Relaxed crystal structures

Li2Ba2HfS5 (C2/m), relaxed in r2SCAN:
{"group": "C2/m", "cell": {"a": 13.647, "b": 4.002, "c": 9.723, "beta": 118.39}, "sites": [["Ba", "4i", 0.1738, 0, 0.7241], ["Li", "4i", 0.4307, 0, 0.68], ["Hf", "2a", 0, 0, 0], ["S", "2d", 0, 0.5, 0.5], ["S", "4i", 0.1492, 0, 0.281], ["S", "4i", 0.3995, 0, 0.06]]}

Ba2Cu2HfS5 (C2/m), relaxed in r2SCANh:
{"group": "C2/m", "cell": {"a": 13.661, "b": 3.945, "c": 9.208, "beta": 116.19}, "sites": [["Ba", "4i", 0.1778, 0, 0.7019], ["Cu", "4i", 0.4482, 0, 0.7066], ["Hf", "2a", 0, 0, 0], ["S", "2d", 0, 0.5, 0.5], ["S", "4i", 0.142, 0, 0.2952], ["S", "4i", 0.392, 0, 0.0532]]}
